Relaxed structures from a DFT study of Cl substituting for Ru at the Σ3 (112)[1-10] symmetric tilt grain boundary in CsCl-type RuAl

They can include metastable forms and reference structures, such as a clean host or a free molecule. Learned potentials proposed many of the starting structures, and made any amorphous part.

A slab (Al88ClRu87, net moment 7.6 μB), relaxed in r2SCAN with the first 24 atoms held:
176
Lattice="8.4373 5.1668 0 -8.4373 5.1668 0 0 0 38.54" pbc="T T F"
Al -1.054 2.571 17.3
Al 3.165 2.571 17.3
Al -1.054 7.738 17.3
Al 3.165 7.738 17.3
Ru -5.272 5.135 17.399
Ru -1.054 5.135 17.399
Ru 3.165 5.136 17.399
Ru 7.383 5.135 17.399
Al 1.055 0.956 18.665
Ru -3.163 3.521 18.657
Ru 1.055 3.522 18.657
Ru 5.274 3.521 18.657
Al -3.163 6.123 18.665
Al 1.055 6.123 18.665
Al 5.274 6.123 18.665
Ru 1.055 8.688 18.657
Ru -5.272 5.139 19.915
Ru -1.054 5.139 19.915
Ru 3.165 5.139 19.915
Ru 7.383 5.139 19.915
Al -1.054 2.576 20.02
Al 3.165 2.576 20.02
Al -1.054 7.743 20.02
Al 3.165 7.743 20.02
Al -3.165 2.478 6.499
Al 1.054 2.478 6.499
Ru -7.38 5.083 6.529
Ru -3.161 5.083 6.529
Ru 1.057 5.083 6.529
Ru 5.276 5.083 6.529
Al -3.165 7.644 6.499
Al 1.054 7.644 6.499
Ru -5.274 3.549 7.522
Ru -1.055 3.549 7.522
Ru 3.163 3.549 7.522
Ru -1.055 8.716 7.522
Al -1.052 0.949 7.648
Al -5.271 6.115 7.648
Al -1.052 6.115 7.648
Al 3.166 6.115 7.648
Ru 1.056 1.722 8.864
Al -3.163 4.295 8.901
Al 1.055 4.295 8.901
Al 5.274 4.295 8.901
Ru -3.162 6.889 8.864
Ru 1.056 6.889 8.864
Ru 5.275 6.889 8.864
Al 1.055 9.462 8.901
Al -1.053 2.616 10.022
Al 3.166 2.616 10.022
Al -1.053 7.783 10.022
Al 3.166 7.783 10.022
Ru -5.272 5.186 10.065
Ru -1.054 5.186 10.065
Ru 3.165 5.186 10.065
Ru 7.384 5.186 10.065
Al 1.056 0.853 11.297
Ru -3.163 3.433 11.286
Ru 1.055 3.433 11.286
Ru 5.274 3.433 11.286
Al -3.163 6.019 11.297
Al 1.056 6.019 11.297
Al 5.275 6.019 11.297
Ru 1.055 8.6 11.286
Ru -1.053 1.73 12.478
Al -5.273 4.315 12.492
Al -1.054 4.315 12.493
Al 3.164 4.315 12.493
Ru -5.272 6.897 12.478
Ru -1.053 6.897 12.478
Ru 3.165 6.897 12.478
Al -1.054 9.482 12.493
Al -3.163 2.567 13.734
Al 1.056 2.567 13.734
Ru -7.383 5.157 13.729
Ru -3.164 5.157 13.729
Ru 1.055 5.157 13.729
Ru 5.273 5.157 13.729
Al -3.163 7.733 13.734
Al 1.056 7.733 13.734
Al -1.056 0.875 14.909
Ru -5.273 3.45 14.921
Ru -1.054 3.451 14.921
Ru 3.165 3.45 14.921
Al -5.275 6.042 14.909
Al -1.056 6.042 14.909
Al 3.163 6.042 14.909
Ru -1.054 8.617 14.921
Al -3.164 4.267 16.141
Al 1.055 4.267 16.141
Al 5.273 4.267 16.141
Al 1.055 9.434 16.142
Ru 1.054 1.681 16.205
Ru -3.165 6.847 16.205
Ru 1.054 6.847 16.205
Ru 5.272 6.847 16.205
Ru 1.053 1.688 21.118
Ru -3.163 6.854 21.119
Ru 1.053 6.855 21.118
Ru 5.273 6.855 21.119
Al -3.163 4.275 21.179
Al 1.053 4.276 21.178
Al 5.273 4.274 21.174
Al 1.054 9.442 21.175
Al -1.056 0.878 22.404
Ru -5.273 3.457 22.394
Ru -1.055 3.455 22.402
Ru 3.164 3.456 22.391
Al -5.273 6.043 22.399
Al -1.057 6.042 22.402
Al 3.161 6.043 22.4
Ru -1.055 8.623 22.396
Al -3.164 2.581 23.595
Al 1.055 2.58 23.588
Ru -7.383 5.17 23.591
Ru -3.163 5.169 23.599
Ru 1.052 5.17 23.596
Ru 5.273 5.17 23.589
Al -3.164 7.748 23.59
Al 1.055 7.748 23.59
Ru -1.053 1.739 24.83
Al -5.277 4.315 24.82
Al -1.056 4.323 24.838
Al 3.168 4.315 24.811
Ru -5.272 6.898 24.822
Ru -1.055 6.904 24.825
Ru 3.162 6.901 24.823
Al -1.056 9.491 24.828
Al 1.054 0.858 26.027
Ru 1.061 3.443 26.039
Ru 5.277 3.444 26.043
Al -3.162 6.029 26.038
Al 1.051 6.029 26.036
Al 5.278 6.024 26.019
Ru 1.049 8.61 26.045
Ru -3.167 3.444 26.055
Al 3.173 2.576 27.248
Ru -5.276 5.158 27.245
Ru 3.168 5.155 27.229
Al -1.043 2.61 27.262
Ru -1.055 5.185 27.276
Ru 7.383 5.18 27.265
Al 3.153 7.747 27.251
Al -1.057 7.761 27.258
Ru 5.292 6.909 28.446
Ru 1.054 1.73 28.458
Al -3.163 4.339 28.519
Al 1.055 4.328 28.483
Al 5.266 4.326 28.497
Ru -3.151 6.895 28.482
Ru 1.037 6.901 28.48
Al 1.06 9.491 28.505
Al -5.27 6.015 29.629
Al 3.199 6.027 29.565
Al -1.06 0.904 29.676
Ru -5.262 3.439 29.668
Ru 3.151 3.436 29.658
Ru -1.053 3.504 29.696
Al -1.057 6.042 29.736
Ru -1.067 8.617 29.718
Al -3.191 7.822 30.826
Al -3.132 2.629 30.883
Al 1.045 2.641 30.881
Al 1.033 7.836 30.852
Ru -7.364 5.245 30.994
Ru 1.167 5.244 30.962
Ru 5.227 5.235 30.996
Ru -3.249 5.231 31.062
Al -5.356 4.132 32.039
Al -0.927 4.291 32.021
Ru 3.128 6.742 31.952
Ru -5.307 6.78 32.004
Al -1.071 9.604 31.957
Ru -1.034 1.746 32.057
Al 3.209 4.128 32.065
Cl -2.128 5.592 33.374

A slab (Al88ClRu87, net moment 6.6 μB), relaxed in r2SCAN with the first 24 atoms held:
176
Lattice="8.4373 5.1668 0 -8.4373 5.1668 0 0 0 38.54" pbc="T T F"
Al -1.054 2.571 17.3
Al 3.165 2.571 17.3
Al -1.054 7.738 17.3
Al 3.165 7.738 17.3
Ru -5.272 5.135 17.399
Ru -1.054 5.135 17.399
Ru 3.165 5.136 17.399
Ru 7.383 5.135 17.399
Al 1.055 0.956 18.665
Ru -3.163 3.521 18.657
Ru 1.055 3.522 18.657
Ru 5.274 3.521 18.657
Al -3.163 6.123 18.665
Al 1.055 6.123 18.665
Al 5.274 6.123 18.665
Ru 1.055 8.688 18.657
Ru -5.272 5.139 19.915
Ru -1.054 5.139 19.915
Ru 3.165 5.139 19.915
Ru 7.383 5.139 19.915
Al -1.054 2.576 20.02
Al 3.165 2.576 20.02
Al -1.054 7.743 20.02
Al 3.165 7.743 20.02
Al 1.009 2.401 6.475
Ru -3.161 5.281 6.451
Al 1.099 7.567 6.476
Al -3.164 2.8 6.585
Ru -7.403 5.026 6.578
Ru 1.081 5.026 6.577
Al -3.164 7.827 6.594
Ru -5.321 3.52 7.538
Ru -1.008 3.519 7.538
Ru 3.086 3.5 7.544
Ru -0.977 8.668 7.545
Al -1.078 0.937 7.663
Al -5.227 6.082 7.66
Al -1.095 6.082 7.66
Al 3.19 6.105 7.664
Al 5.274 4.339 8.795
Al -3.163 4.369 8.842
Ru 5.274 6.926 8.823
Ru 1.06 1.687 8.863
Ru -3.162 6.946 8.902
Ru 1.052 6.854 8.863
Al 1.043 4.275 8.954
Al 1.067 9.442 8.955
Al -1.042 2.609 10.024
Al 3.153 2.615 10.036
Ru 3.186 5.183 10.042
Ru 7.361 5.184 10.043
Al -1.04 7.782 10.036
Al 3.153 7.775 10.025
Ru -5.266 5.184 10.08
Ru -1.061 5.185 10.08
Al 1.042 0.845 11.296
Ru 1.052 3.424 11.306
Ru -3.164 3.451 11.269
Ru 5.274 3.456 11.26
Al -3.163 6.035 11.307
Al 1.069 6.011 11.296
Al 5.273 6.032 11.286
Ru 1.057 8.591 11.306
Ru -1.06 1.734 12.48
Al -5.269 4.315 12.501
Al -1.059 4.316 12.502
Al 3.169 4.322 12.483
Ru -5.279 6.899 12.482
Ru -1.048 6.9 12.483
Ru 3.17 6.901 12.481
Al -1.06 9.489 12.484
Al -3.164 2.576 13.727
Al 1.05 2.565 13.744
Ru -7.386 5.157 13.729
Ru -3.164 5.163 13.728
Ru 1.057 5.157 13.729
Ru 5.273 5.162 13.726
Al -3.163 7.741 13.719
Al 1.059 7.732 13.744
Al -1.056 0.876 14.909
Ru -5.274 3.45 14.926
Ru -1.055 3.451 14.927
Ru 3.166 3.451 14.917
Al -5.276 6.041 14.91
Al -1.055 6.042 14.909
Al 3.163 6.042 14.909
Ru -1.056 8.618 14.917
Al -3.165 4.268 16.14
Al 1.057 4.268 16.141
Al 5.273 4.266 16.14
Al 1.053 9.435 16.141
Ru 1.054 1.681 16.207
Ru -3.165 6.845 16.199
Ru 1.053 6.848 16.207
Ru 5.272 6.847 16.203
Ru 1.054 1.69 21.118
Ru -3.164 6.856 21.119
Ru 1.054 6.856 21.119
Ru 5.273 6.857 21.119
Al -3.164 4.277 21.177
Al 1.055 4.277 21.176
Al 5.273 4.277 21.177
Al 1.054 9.444 21.177
Al -1.056 0.878 22.4
Ru -5.273 3.457 22.394
Ru -1.054 3.458 22.393
Ru 3.164 3.457 22.394
Al -5.276 6.044 22.4
Al -1.056 6.046 22.402
Al 3.164 6.043 22.4
Ru -1.054 8.626 22.398
Al -3.162 2.585 23.591
Al 1.055 2.584 23.59
Ru -7.384 5.173 23.596
Ru -3.165 5.174 23.593
Ru 1.056 5.173 23.593
Ru 5.275 5.173 23.596
Al -3.164 7.752 23.592
Al 1.056 7.752 23.593
Ru -1.053 1.737 24.825
Al -5.273 4.317 24.82
Al -1.054 4.32 24.816
Al 3.165 4.317 24.819
Ru -5.274 6.901 24.823
Ru -1.054 6.909 24.826
Ru 3.167 6.901 24.823
Al -1.053 9.491 24.834
Al 1.053 0.862 26.034
Ru -3.16 3.445 26.046
Ru 1.054 3.445 26.045
Al -3.165 6.031 26.029
Al 1.059 6.031 26.028
Al 5.279 6.029 26.035
Ru 5.274 3.446 26.051
Ru 1.057 8.613 26.052
Al 3.161 2.587 27.248
Ru -5.271 5.163 27.248
Ru -1.053 5.176 27.237
Ru 3.165 5.164 27.247
Al 3.172 7.753 27.249
Al -1.053 2.594 27.253
Ru 7.385 5.176 27.276
Al -1.053 7.771 27.265
Ru 1.05 1.739 28.469
Al -3.158 4.34 28.503
Al 1.054 4.34 28.502
Al 5.269 4.334 28.517
Ru -3.165 6.913 28.464
Ru 1.06 6.913 28.464
Ru 5.282 6.906 28.47
Al 1.064 9.501 28.517
Al -5.265 6.013 29.621
Al -1.053 6.036 29.608
Al 3.16 6.013 29.619
Al -1.053 0.884 29.696
Ru -5.25 3.438 29.676
Ru 3.144 3.439 29.675
Ru -1.052 3.478 29.669
Ru -1.053 8.628 29.708
Al -3.105 2.663 30.888
Al 1.002 2.662 30.888
Al -3.178 7.851 30.885
Al 1.072 7.851 30.885
Ru -7.345 5.265 30.992
Ru -3.155 5.287 31.019
Ru 1.048 5.287 31.019
Ru 5.237 5.266 30.993
Al -5.245 4.188 32.036
Al -1.054 4.181 32.046
Al 3.136 4.188 32.035
Ru -5.283 6.792 31.988
Ru -1.054 6.781 31.974
Ru 3.178 6.792 31.986
Ru -1.052 1.662 32.111
Al -1.055 9.349 32.087
Cl 7.39 5.396 34.029

A slab (Al88ClRu87, net moment 6.9 μB), relaxed in r2SCAN with the first 24 atoms held:
176
Lattice="8.4373 5.1668 0 -8.4373 5.1668 0 0 0 38.54" pbc="T T F"
Al -1.054 2.571 17.3
Al 3.165 2.571 17.3
Al -1.054 7.738 17.3
Al 3.165 7.738 17.3
Ru -5.272 5.135 17.399
Ru -1.054 5.135 17.399
Ru 3.165 5.136 17.399
Ru 7.383 5.135 17.399
Al 1.055 0.956 18.665
Ru -3.163 3.521 18.657
Ru 1.055 3.522 18.657
Ru 5.274 3.521 18.657
Al -3.163 6.123 18.665
Al 1.055 6.123 18.665
Al 5.274 6.123 18.665
Ru 1.055 8.688 18.657
Ru -5.272 5.139 19.915
Ru -1.054 5.139 19.915
Ru 3.165 5.139 19.915
Ru 7.383 5.139 19.915
Al -1.054 2.576 20.02
Al 3.165 2.576 20.02
Al -1.054 7.743 20.02
Al 3.165 7.743 20.02
Cl -3.162 6.751 4.575
Ru -3.162 5.155 6.42
Al 1.007 2.384 6.479
Al 1.104 7.551 6.48
Al -3.163 7.874 6.545
Al -3.162 2.704 6.59
Ru -7.412 5.007 6.587
Ru 1.092 5.007 6.588
Ru -5.29 3.526 7.531
Ru -1.036 3.526 7.532
Ru 3.072 3.514 7.546
Ru -0.962 8.682 7.55
Al -5.235 6.086 7.642
Al -1.088 6.086 7.641
Al -1.07 0.941 7.67
Al 3.186 6.109 7.672
Al 5.274 4.32 8.793
Ru -3.162 6.926 8.836
Ru 5.275 6.897 8.844
Ru 1.06 1.691 8.874
Al -3.161 4.333 8.883
Ru 1.054 6.857 8.872
Al 1.028 4.277 8.96
Al 1.084 9.444 8.958
Al -1.041 2.611 10.03
Al 3.167 2.613 10.028
Ru 3.186 5.182 10.047
Ru 7.362 5.184 10.048
Al -1.052 7.779 10.028
Al 3.154 7.777 10.03
Ru -5.265 5.189 10.075
Ru -1.06 5.191 10.076
Al 1.042 0.844 11.3
Ru -3.163 3.441 11.282
Ru 1.058 3.422 11.306
Ru 5.275 3.449 11.255
Al -3.162 6.038 11.285
Al 1.07 6.011 11.3
Al 5.274 6.02 11.298
Ru 1.053 8.589 11.304
Ru -1.059 1.733 12.485
Al -5.273 4.313 12.497
Al -1.055 4.315 12.497
Al 3.172 4.318 12.485
Ru -5.276 6.896 12.478
Ru -1.05 6.897 12.479
Ru 3.17 6.899 12.485
Al -1.061 9.485 12.485
Al -3.163 2.572 13.736
Al 1.053 2.562 13.742
Ru -7.385 5.155 13.73
Ru -3.164 5.161 13.721
Ru 1.057 5.154 13.73
Ru 5.273 5.158 13.728
Al -3.163 7.738 13.717
Al 1.058 7.73 13.742
Al -1.056 0.874 14.911
Ru -5.275 3.449 14.925
Ru -1.053 3.45 14.925
Ru 3.166 3.448 14.917
Al -5.274 6.039 14.908
Al -1.057 6.04 14.908
Al 3.163 6.04 14.91
Ru -1.056 8.616 14.918
Al -3.165 4.268 16.137
Al 1.057 4.267 16.142
Al 5.273 4.264 16.141
Al 1.052 9.434 16.142
Ru 1.054 1.68 16.206
Ru -3.165 6.844 16.198
Ru 1.053 6.847 16.206
Ru 5.272 6.846 16.205
Ru 1.054 1.69 21.119
Ru -3.165 6.856 21.119
Ru 1.054 6.856 21.119
Ru 5.272 6.857 21.119
Al -3.164 4.277 21.177
Al 1.055 4.277 21.177
Al 5.273 4.277 21.177
Al 1.054 9.444 21.177
Al -1.056 0.877 22.4
Ru -5.273 3.458 22.395
Ru -1.055 3.458 22.395
Ru 3.164 3.458 22.395
Al -5.275 6.044 22.4
Al -1.056 6.044 22.4
Al 3.162 6.044 22.4
Ru -1.055 8.625 22.395
Al -3.163 2.584 23.592
Al 1.055 2.584 23.592
Ru -7.383 5.173 23.595
Ru -3.164 5.172 23.595
Ru 1.054 5.172 23.595
Ru 5.273 5.173 23.595
Al -3.163 7.751 23.592
Al 1.055 7.751 23.592
Ru -1.054 1.735 24.823
Al -5.273 4.319 24.824
Al -1.054 4.319 24.824
Al 3.164 4.319 24.824
Ru -5.272 6.902 24.824
Ru -1.054 6.902 24.824
Ru 3.165 6.902 24.823
Al -1.054 9.486 24.824
Al 1.056 0.862 26.032
Ru -3.163 3.444 26.049
Ru 1.056 3.444 26.049
Ru 5.274 3.444 26.049
Al -3.163 6.028 26.032
Al 1.056 6.028 26.032
Al 5.275 6.028 26.032
Ru 1.056 8.611 26.049
Al -1.053 2.59 27.25
Al 3.165 2.59 27.25
Ru -5.272 5.167 27.255
Ru -1.053 5.168 27.255
Ru 3.165 5.168 27.255
Ru 7.384 5.168 27.255
Al -1.053 7.756 27.25
Al 3.165 7.756 27.25
Ru 1.056 1.743 28.466
Al -3.162 4.339 28.51
Al 1.057 4.339 28.51
Al 5.275 4.339 28.51
Ru -3.163 6.91 28.466
Ru 1.056 6.91 28.466
Ru 5.274 6.91 28.466
Al 1.057 9.506 28.51
Al -1.054 0.86 29.638
Al -5.272 6.027 29.638
Al -1.054 6.027 29.638
Al 3.165 6.027 29.638
Ru -5.272 3.454 29.677
Ru -1.053 3.454 29.677
Ru 3.165 3.454 29.677
Ru -1.053 8.621 29.677
Al -3.162 2.676 30.885
Al 1.056 2.676 30.885
Al -3.162 7.843 30.885
Al 1.057 7.843 30.885
Ru -7.383 5.277 31.016
Ru -3.165 5.277 31.016
Ru 1.054 5.277 31.016
Ru 5.273 5.277 31.016
Ru -1.053 1.645 32.009
Al -5.274 4.206 32.041
Al -1.056 4.206 32.041
Al 3.163 4.206 32.041
Ru -5.272 6.811 32.009
Ru -1.053 6.811 32.009
Ru 3.165 6.811 32.009
Al -1.056 9.373 32.041
